Relaxed surfaces of Sr2CuZn2 (C2/m)

Miller indices refer to the conventional cell with roughly a = 11.7 Å, b = 4.5 Å, c = 11.7 Å, beta = 115.9°. A slab's termination, or an adsorbate's site, needn't be the most stable one. Unless it was free, the lattice is the bulk crystal's, which may come from another functional.

A (20-1) slab with H added as an adsorbate (8 Cu, 1 H, 16 Sr and 16 Zn atoms), relaxed in r2SCAN with the first 20 atoms held:
41
Lattice="8.7487 0 0 2.1872 10.4899 0 0 0 25.0514" pbc="T T F"
Sr 2.187 4.532 6.504
Sr 6.562 4.532 6.504
Zn 2.187 1.315 6.66
Zn 6.562 1.315 6.66
Sr 2.187 9.271 7.059
Sr 6.562 9.271 7.059
Cu 4.374 2.191 7.358
Cu 8.749 2.191 7.358
Zn 4.374 6.73 7.819
Zn 8.749 6.73 7.819
Zn 4.374 4.194 8.873
Zn 8.749 4.194 8.873
Cu 4.374 8.759 9.348
Cu 8.749 8.759 9.348
Sr 2.187 1.634 9.801
Sr 6.562 1.634 9.801
Sr 2.187 6.454 10.11
Sr 6.562 6.454 10.11
Zn 2.187 9.648 10.269
Zn 6.562 9.648 10.269
Zn 4.365 0.81 12.33
Zn 8.748 0.794 12.335
Sr 4.388 4.015 12.408
Sr 8.723 3.971 12.381
Sr 4.371 8.845 12.72
Sr 8.736 8.861 12.698
Cu 2.186 1.749 13.173
Cu 6.557 1.699 13.256
Zn 2.12 6.313 13.601
Zn 6.597 6.297 13.611
Zn 2.168 3.878 14.63
Zn 6.563 3.82 14.694
Cu 2.193 8.416 15.052
Cu 6.534 8.404 15.058
Sr 4.291 1.332 15.553
Sr 8.817 1.313 15.552
Zn 8.736 9.315 15.765
Sr 4.363 6.183 15.889
Zn 4.368 9.406 15.854
Sr 8.734 6.095 15.952
H 2.183 0.465 16.631

A (20-1) slab with H added as an adsorbate (8 Cu, 1 H, 16 Sr and 16 Zn atoms), relaxed in r2SCAN with the first 20 atoms held:
41
Lattice="8.7487 0 0 2.1872 10.4899 0 0 0 25.0514" pbc="T T F"
Sr 2.187 4.532 6.504
Sr 6.562 4.532 6.504
Zn 2.187 1.315 6.66
Zn 6.562 1.315 6.66
Sr 2.187 9.271 7.059
Sr 6.562 9.271 7.059
Cu 4.374 2.191 7.358
Cu 8.749 2.191 7.358
Zn 4.374 6.73 7.819
Zn 8.749 6.73 7.819
Zn 4.374 4.194 8.873
Zn 8.749 4.194 8.873
Cu 4.374 8.759 9.348
Cu 8.749 8.759 9.348
Sr 2.187 1.634 9.801
Sr 6.562 1.634 9.801
Sr 2.187 6.454 10.11
Sr 6.562 6.454 10.11
Zn 2.187 9.648 10.269
Zn 6.562 9.648 10.269
Zn 4.364 0.828 12.276
Zn 8.757 0.798 12.281
Sr 4.37 4.024 12.447
Sr 8.715 4.006 12.478
Sr 4.368 8.85 12.717
Sr 8.745 8.863 12.705
Cu 2.167 1.71 13.196
Cu 6.586 1.685 13.181
Zn 2.133 6.307 13.632
Zn 6.589 6.349 13.606
Zn 2.192 3.77 14.718
Zn 6.476 3.76 14.737
H 4.626 3.763 14.918
Cu 2.174 8.332 15.118
Cu 6.548 8.34 15.109
Sr 4.368 1.301 15.458
Sr 8.737 1.255 15.482
Zn 4.366 9.228 15.823
Zn 8.732 9.245 15.813
Sr 4.362 5.977 15.936
Sr 8.723 5.991 15.985

A (112) slab (8 Cu, 16 Sr and 16 Zn atoms), relaxed in r2SCAN+rVV10:
40
Lattice="6.1661 0 0 -1.574 14.3564 0 0 0 25.5119" pbc="T T F"
Sr 5.382 3.137 7.8
Cu 3.732 0.413 8.008
Zn 5.339 6.599 8.207
Zn 3.852 10.633 8.175
Sr 0.751 9.531 8.4
Sr -0.821 13.659 8.366
Sr 2.287 5.667 8.492
Zn 2.432 2.352 8.756
Zn 2.232 12.449 8.757
Cu 3.916 8.373 9.055
Cu 0.666 11.917 10.649
Zn 3.711 3.785 10.653
Zn 2.271 7.827 10.802
Sr 3.88 0.385 10.949
Sr 5.365 6.66 11.39
Sr 3.805 10.833 11.355
Sr 0.759 2.821 11.569
Zn 0.631 9.619 11.677
Zn -0.631 13.776 11.725
Cu 2.327 5.56 11.814
Cu -0.827 9.108 13.698
Zn 2.131 0.892 13.787
Zn 0.869 5.049 13.835
Sr 0.741 11.847 13.943
Sr 2.301 8.009 14.122
Sr 3.86 3.835 14.157
Sr 3.786 14.283 14.562
Zn 5.395 6.841 14.71
Cu 0.834 2.752 14.863
Zn 3.955 10.884 14.859
Cu 3.75 6.295 16.457
Zn 5.434 2.22 16.755
Zn -0.932 12.316 16.756
Sr -0.787 9.001 17.02
Sr 2.321 1.01 17.146
Sr 0.749 5.137 17.111
Zn 3.814 4.036 17.337
Zn 2.326 8.07 17.305
Cu 3.934 14.255 17.503
Sr 2.284 11.531 17.712

A (20-1) slab (6 Cu, 12 Sr and 12 Zn atoms), relaxed in r2SCAN+rVV10:
30
Lattice="4.3535 0 0 2.1768 10.4277 0 0 0 30.7074" pbc="T T F"
Sr 2.177 4.488 7.716
Zn 2.177 1.277 7.899
Sr 2.177 9.187 8.267
Cu 4.354 2.155 8.592
Zn 4.354 6.676 9.036
Zn 4.354 4.148 10.09
Cu 4.354 8.698 10.552
Sr 2.177 1.606 11.015
Sr 2.177 6.401 11.325
Zn 2.177 9.577 11.474
Zn 4.354 0.816 13.483
Sr 4.354 3.981 13.618
Sr 4.354 8.804 13.959
Cu 2.177 1.708 14.368
Zn 2.177 6.272 14.765
Zn 2.177 3.713 15.942
Cu 2.177 8.276 16.339
Sr 4.354 1.18 16.749
Sr 4.354 6.004 17.089
Zn 4.354 9.168 17.225
Zn 2.177 0.407 19.233
Sr 2.177 3.583 19.383
Sr 2.177 8.378 19.693
Cu 4.354 1.287 20.155
Zn 4.354 5.836 20.617
Zn 4.354 3.308 21.672
Cu 4.354 7.829 22.115
Sr 2.177 0.797 22.441
Zn 2.177 8.707 22.808
Sr 2.177 5.496 22.991

A (001) slab (4 Cu, 8 Sr and 8 Zn atoms), relaxed in r2SCAN+rVV10:
20
Lattice="4.3535 0 0 2.1768 5.7691 0 0 0 33.931" pbc="T T F"
Sr 2.177 1.639 7.596
Zn 4.354 4.092 8.055
Cu 4.354 2.425 9.805
Sr 2.177 4.933 10.338
Zn 2.177 1.663 10.761
Zn 4.354 5.721 12.679
Sr 4.354 2.469 13.205
Cu 2.177 4.893 13.638
Zn 2.177 3.405 15.683
Sr 4.354 5.75 15.826
Sr 4.354 2.423 18.105
Zn 2.177 4.769 18.248
Cu 2.177 3.281 20.293
Sr 4.354 5.705 20.726
Zn 4.354 2.453 21.252
Zn 4.354 0.742 23.17
Sr 2.177 3.24 23.593
Cu 4.354 5.748 24.126
Zn 4.354 4.081 25.876
Sr 4.354 0.765 26.335

A (31-1) slab (8 Cu, 16 Sr and 16 Zn atoms), relaxed in r2SCAN+rVV10:
40
Lattice="8.7136 0 0 2.162 10.4307 0 0 0 25.2484" pbc="T T F"
Sr 4.782 3.863 7.849
Zn 4.788 0.715 7.969
Zn 1.663 3.754 7.976
Sr 8.168 1.22 8.224
Sr 8.182 6.092 8.424
Cu 10.386 8.305 8.399
Sr 4.836 8.69 8.437
Cu 2.65 1.619 8.687
Zn 2.644 6.104 8.869
Zn 8.205 9.237 8.941
Zn 7.193 3.549 10.462
Zn 1.547 0.452 10.562
Cu 7.065 8.046 10.783
Sr 1.634 3.606 10.989
Sr 4.889 1.075 11.162
Sr 10.336 8.484 11.336
Sr 4.903 5.801 11.428
Cu 8.115 1.398 11.47
Zn 8.085 5.938 11.656
Zn 4.923 8.948 11.747
Zn 7.066 0.321 13.501
Zn 3.904 3.332 13.593
Sr 7.087 3.468 13.82
Cu 3.874 7.872 13.778
Sr 1.654 0.786 13.912
Sr 7.101 8.194 14.087
Sr 1.642 5.663 14.26
Cu 4.924 1.224 14.465
Zn 10.442 8.818 14.686
Zn 4.796 5.721 14.787
Zn 3.785 0.033 16.307
Zn 9.346 3.166 16.379
Cu 9.339 7.65 16.561
Sr 7.154 0.58 16.811
Cu 1.603 0.964 16.849
Sr 3.808 3.177 16.824
Sr 3.821 8.05 17.025
Zn 1.613 5.515 17.273
Zn 7.201 8.554 17.279
Sr 7.208 5.407 17.4

A (310) slab (8 Cu, 16 Sr and 16 Zn atoms), relaxed in r2SCAN+rVV10:
40
Lattice="8.7136 0 0 -3.2889 11.0433 0 0 0 25.1156" pbc="T T F"
Sr 4.872 4.127 7.542
Cu -1.661 6.406 8.001
Sr 1.568 6.8 8.232
Zn -0.605 4.279 8.277
Zn 3.723 9.198 8.402
Zn 4.866 7.054 8.755
Sr -1.586 9.605 8.848
Zn 4.048 1.135 9.117
Sr 7.167 1.185 9.121
Cu 1.601 9.886 9.383
Sr 1.683 3.068 10.319
Cu 3.806 5.426 10.277
Zn 4.874 3.151 10.566
Sr -1.673 5.768 10.947
Zn 0.494 8.269 10.898
Zn 1.652 6.023 11.422
Zn 0.67 0.151 11.626
Sr 3.808 8.639 11.59
Cu -1.661 8.902 12.043
Sr 3.836 0.148 12.12
Sr 7.079 2.15 12.995
Cu 0.574 4.439 13.072
Zn 1.531 2.147 13.49
Sr 3.819 4.703 13.525
Zn 5.974 7.318 13.693
Zn 7.132 5.073 14.217
Sr 0.586 7.573 14.169
Zn 2.752 10.19 14.55
Cu 3.82 7.915 14.839
Sr -2.77 10.273 14.797
Cu 6.025 3.455 15.733
Sr 3.748 1.112 15.994
Zn 6.867 1.163 15.999
Sr 0.498 3.736 16.268
Zn 2.76 6.288 16.361
Zn 3.903 4.143 16.714
Zn -0.483 9.062 16.839
Sr 6.058 6.541 16.883
Cu 0.573 6.935 17.115
Sr 2.754 9.214 17.574

A (31-4) slab (10 Cu, 20 Sr and 20 Zn atoms), relaxed in r2SCAN+rVV10:
50
Lattice="8.7136 0 0 1.0876 13.0014 0 0 0 25.6588" pbc="T T F"
Sr 5.02 8.623 7.665
Zn 8.24 8.466 8.072
Sr 7.844 2.82 8.322
Sr 7.512 11.908 8.259
Zn 1.081 0.262 8.41
Cu 4.381 12.134 8.43
Zn 4.471 1.471 8.457
Sr 1.69 6.029 8.515
Zn 7.208 6.164 8.607
Cu 2.27 2.525 8.653
Sr 1.888 10.186 9.813
Zn 5.071 10.594 10.166
Cu 8.299 0.236 10.432
Zn 6.051 1.388 10.545
Sr 4.832 4.426 10.49
Zn 1.485 3.675 10.636
Cu 8.093 4.989 10.591
Zn 3.942 7.639 10.652
Sr 2.791 0.649 10.943
Sr 7.133 8.169 10.972
Sr 7.101 11.93 12.469
Zn 1.517 12.04 12.508
Cu 5.003 1.963 12.817
Zn 6.987 5.427 12.761
Sr 1.629 6.249 12.797
Cu 4.825 6.691 12.842
Sr 8.198 2.404 12.862
Zn 2.84 3.227 12.898
Zn 9.398 9.615 13.151
Sr 3.814 9.725 13.19
Sr 2.695 0.484 14.687
Sr 7.037 8.005 14.715
Zn 5.885 1.014 15.007
Zn 8.342 4.979 15.023
Cu 1.734 3.665 15.068
Zn 3.776 7.266 15.114
Sr 4.995 4.228 15.169
Cu 1.528 8.418 15.227
Zn 5.844 11.061 15.493
Sr 9.027 11.469 15.846
Cu 7.557 6.129 17.006
Zn 2.62 2.489 17.052
Sr 8.138 2.624 17.144
Zn 5.357 7.183 17.201
Zn 8.747 8.391 17.249
Cu 6.534 9.521 17.229
Sr 1.984 5.833 17.337
Sr 3.403 9.747 17.4
Zn 1.588 0.188 17.587
Sr 4.807 0.031 17.993

A (100) slab (6 Cu, 12 Sr and 12 Zn atoms), relaxed in r2SCAN+rVV10:
30
Lattice="4.3535 0 0 0 11.5226 0 0 0 30.0227" pbc="T T F"
Sr 0 2.775 7.807
Sr 2.177 6.518 8.56
Zn 0 9.112 8.889
Cu 0 11.516 9.298
Zn 2.177 1.135 9.418
Zn 2.177 3.685 10.007
Cu 0 4.893 10.289
Zn 0 7.359 10.836
Sr 2.177 9.963 10.971
Sr 0 1.899 11.934
Sr 2.177 5.567 12.771
Zn 2.177 0.071 13.894
Sr 0 8.972 14.011
Cu 2.177 2.571 14.31
Zn 0 3.785 14.623
Zn 0 6.164 15.4
Cu 2.177 7.378 15.713
Sr 0 0.977 16.011
Zn 2.177 9.877 16.128
Sr 2.177 4.382 17.252
Sr 0 8.049 18.089
Sr 2.177 11.508 19.052
Zn 0 2.59 19.187
Cu 0 5.056 19.734
Zn 2.177 6.263 20.016
Zn 2.177 8.814 20.605
Cu 0 9.956 20.725
Zn 0 0.836 21.133
Sr 2.177 3.43 21.463
Sr 0 7.174 22.216

A (113) slab (10 Cu, 20 Sr and 20 Zn atoms), relaxed in r2SCAN+rVV10:
50
Lattice="6.1661 0 0 -0.0371 17.4169 0 0 0 27.6819" pbc="T T F"
Zn 3.991 2.846 8.111
Sr 0.948 1.616 8.262
Sr 5.493 5.635 8.711
Zn 2.415 6.742 8.69
Cu 2.413 4.354 9.141
Cu 0.645 10.851 9.21
Sr 3.848 9.709 9.379
Sr 2.22 13.62 9.38
Zn 0.761 8.435 9.565
Zn 5.48 12.625 10.264
Zn 2.15 16.886 10.339
Sr 5.262 15.926 10.593
Zn 0.776 3.533 10.783
Sr 3.847 2.325 11.206
Cu 5.34 7.591 11.335
Cu 0.767 1.136 11.434
Sr 2.313 6.402 11.847
Zn 5.315 5.148 11.958
Sr 0.782 10.328 12.104
Zn 0.588 13.713 12.379
Zn 4.024 9.233 12.72
Sr 3.791 12.639 13.093
Zn 5.409 0.263 13.231
Sr 2.236 16.442 13.564
Cu 3.826 4.311 13.85
Cu 5.358 15.26 13.832
Sr 0.782 3.129 14.117
Zn 3.812 1.892 14.451
Sr 5.394 6.933 14.589
Zn 5.16 10.339 14.962
Zn 2.431 5.859 15.303
Sr 2.237 9.244 15.578
Zn 3.87 14.424 15.724
Sr 0.705 13.17 15.835
Cu 2.288 1.019 16.248
Cu 3.844 11.981 16.347
Sr 5.337 17.246 16.476
Zn 2.242 16.039 16.899
Sr 3.922 3.646 17.089
Zn 0.868 2.686 17.343
Zn 3.704 6.946 17.418
Zn 2.258 11.137 18.117
Sr 0.798 5.952 18.302
Sr 5.337 9.862 18.302
Cu 2.373 8.721 18.472
Cu 0.605 15.217 18.541
Zn 0.603 12.829 18.992
Sr 3.691 13.937 18.971
Sr 2.107 0.539 19.42
Zn 5.194 16.725 19.571

A (010) slab (10 Cu, 20 Sr and 20 Zn atoms), relaxed in r2SCAN+rVV10:
50
Lattice="11.5382 0 0 -4.9676 10.3968 0 0 0 24.1071" pbc="T T F"
Sr -0.668 4.03 7.505
Sr 7.238 6.367 7.505
Zn 2.767 4.018 7.727
Zn 3.804 6.379 7.727
Sr 7.362 1.448 7.756
Sr -0.792 8.949 7.756
Zn 10.623 0.828 7.873
Cu 4.03 1.926 7.934
Cu 2.54 8.471 7.934
Zn -4.053 9.569 7.873
Zn 8.443 4.033 9.632
Zn -1.872 6.364 9.632
Zn 4.888 0.899 9.942
Sr 1.657 1.548 9.919
Cu 9.792 1.935 9.862
Sr 5.047 4.09 9.879
Sr 1.523 6.307 9.879
Cu -3.222 8.461 9.862
Sr 4.913 8.848 9.919
Zn 1.682 9.497 9.942
Zn 10.652 0.931 12.054
Sr 7.445 1.512 12.054
Cu 4.096 1.928 12.054
Zn 2.684 3.997 12.054
Sr -0.897 4.072 12.054
Sr 7.467 6.325 12.054
Zn 3.887 6.4 12.054
Cu 2.475 8.469 12.054
Sr -0.874 8.884 12.054
Zn -4.082 9.466 12.054
Zn 4.888 0.899 14.165
Sr 1.657 1.548 14.188
Cu 9.792 1.935 14.246
Sr 5.047 4.09 14.228
Sr 1.523 6.307 14.228
Cu -3.222 8.461 14.246
Sr 4.913 8.848 14.188
Zn 1.682 9.497 14.165
Zn 8.443 4.033 14.475
Zn -1.872 6.364 14.475
Zn 10.623 0.828 16.234
Cu 4.03 1.926 16.173
Cu 2.54 8.471 16.173
Zn -4.053 9.569 16.234
Sr 7.362 1.448 16.351
Zn 2.767 4.018 16.38
Zn 3.804 6.379 16.38
Sr -0.792 8.949 16.351
Sr -0.668 4.03 16.602
Sr 7.238 6.367 16.602

A (11-1) slab (6 Cu, 12 Sr and 12 Zn atoms), relaxed in r2SCAN+rVV10:
30
Lattice="6.1661 0 0 -0.0185 10.6524 0 0 0 26.8533" pbc="T T F"
Sr 0.861 1.785 7.865
Sr 3.927 4.776 8.145
Cu 0.951 9.338 8.851
Zn 3.903 1.707 9.058
Zn 2.041 7.218 9.342
Zn 0.943 4.875 9.371
Zn 5.534 0.085 10.045
Cu 2.278 3.002 10.371
Sr 5.277 7.625 10.553
Sr 2.354 10.383 11.261
Sr 5.409 2.933 11.671
Sr 2.316 5.674 12.218
Cu 5.428 10.263 12.487
Zn 2.258 2.589 12.865
Zn 0.623 8.35 13.348
Zn 5.543 5.85 13.505
Zn 3.927 0.959 13.988
Cu 0.739 3.937 14.366
Sr 3.85 8.526 14.636
Sr 0.776 0.615 15.182
Sr 3.812 3.817 15.592
Sr 0.889 6.576 16.3
Cu 3.907 0.546 16.482
Zn 0.651 3.463 16.808
Zn 4.125 6.982 17.512
Zn 5.224 9.325 17.482
Zn 2.281 1.841 17.796
Cu 5.215 4.863 18.003
Sr 2.239 9.425 18.709
Sr 5.324 1.763 18.988

A (114) slab (12 Cu, 24 Sr and 24 Zn atoms), relaxed in r2SCAN+rVV10:
60
Lattice="6.1661 0 0 1.4998 20.8272 0 0 0 29.2458" pbc="T T F"
Zn 3.94 2.106 8.084
Sr 0.889 0.877 8.158
Sr 5.48 4.781 9.063
Zn 2.396 5.891 9.138
Cu 2.395 3.47 9.322
Zn 3.861 19.407 10
Sr 6.982 18.117 10.143
Zn 0.751 7.468 10.22
Sr 3.838 8.751 10.185
Cu 6.802 9.907 10.152
Sr 2.197 12.631 10.646
Zn 0.806 2.444 10.875
Sr 3.896 1.212 11.118
Cu 2.267 20.791 11.193
Zn 5.456 11.54 11.399
Cu 5.351 6.418 11.888
Zn 2.122 15.757 11.978
Sr 5.23 14.77 12.133
Zn 5.343 3.918 12.222
Sr 2.332 5.178 12.241
Zn 6.909 19.721 12.876
Sr 0.779 9.048 12.961
Sr 3.782 18.515 13.129
Cu 6.851 17.271 13.249
Zn 4.022 7.885 13.442
Zn 6.737 12.383 13.648
Cu 3.857 2.853 13.989
Sr 0.815 1.637 14.106
Sr 3.776 11.225 14.219
Zn 3.858 0.378 14.3
Zn 5.327 16.221 14.946
Sr 5.408 5.374 15.027
Sr 2.204 14.963 15.14
Cu 5.327 13.746 15.257
Zn 2.447 4.217 15.598
Zn 5.162 8.714 15.804
Cu 3.833 20.155 15.997
Sr 6.902 18.912 16.117
Sr 2.239 7.552 16.285
Zn 3.775 17.706 16.37
Sr 6.853 11.421 17.005
Zn 3.841 12.681 17.024
Sr 3.954 1.829 17.113
Zn 0.896 0.842 17.268
Cu 3.834 10.181 17.358
Zn 3.728 5.06 17.846
Sr 5.289 15.387 18.128
Cu 2.251 16.635 18.053
Zn 2.212 14.155 18.37
Sr 0.821 3.968 18.599
Zn 2.268 9.131 19.025
Cu 2.383 6.692 19.094
Sr 5.346 7.849 19.061
Sr 3.702 19.309 19.103
Zn 6.823 18.02 19.246
Cu 6.789 13.13 19.924
Zn 6.789 10.708 20.107
Sr 3.704 11.819 20.183
Sr 2.13 15.723 21.087
Zn 5.244 14.493 21.162

A (021) slab (10 Cu, 20 Sr and 20 Zn atoms), relaxed in r2SCAN+rVV10:
50
Lattice="10.6524 0 0 -0.8682 11.5055 0 0 0 25.5892" pbc="T T F"
Sr 5.952 4.451 7.571
Zn 6.128 7.777 7.841
Sr 8.874 1.517 8.354
Cu 7.743 9.486 8.42
Zn 8.957 4.853 8.529
Zn -0.297 6.85 8.842
Sr 0.254 10.06 8.946
Sr 2.989 6.736 9.129
Cu 1.373 1.827 9.216
Zn 3.412 3.19 9.259
Sr 4.956 10.409 9.508
Zn 5.76 2.231 9.799
Cu 7.627 3.802 10.263
Sr 7.699 7.219 10.515
Zn 8.036 10.559 10.541
Zn -0.049 0.904 10.985
Sr 0.326 4.157 11.008
Cu 0.444 7.542 11.057
Zn 2.384 9.058 11.298
Sr 3.088 1.008 11.553
Zn 4.736 8.071 11.793
Sr 4.935 4.527 11.917
Cu 6.62 9.607 12.317
Sr 7.71 1.448 12.484
Zn 8.016 4.704 12.595
Zn 9.752 6.6 12.994
Sr -0.595 9.856 13.105
Cu 0.495 1.697 13.272
Sr 2.181 6.777 13.672
Zn 2.379 3.233 13.796
Sr 4.028 10.296 14.036
Zn 4.732 2.246 14.291
Cu 6.671 3.763 14.532
Sr 6.79 7.148 14.582
Zn 7.164 10.4 14.604
Zn 9.732 0.745 15.048
Sr 10.069 4.085 15.074
Cu -0.512 7.502 15.326
Zn 1.355 9.073 15.79
Sr 2.16 0.895 16.081
Zn 3.703 8.114 16.33
Cu 5.743 9.477 16.373
Sr 4.127 4.568 16.461
Sr 6.861 1.244 16.643
Zn 7.413 4.454 16.748
Zn 8.811 6.451 17.06
Cu 10.025 1.818 17.169
Sr 8.894 9.787 17.235
Zn 0.987 3.528 17.748
Sr 1.163 6.853 18.018
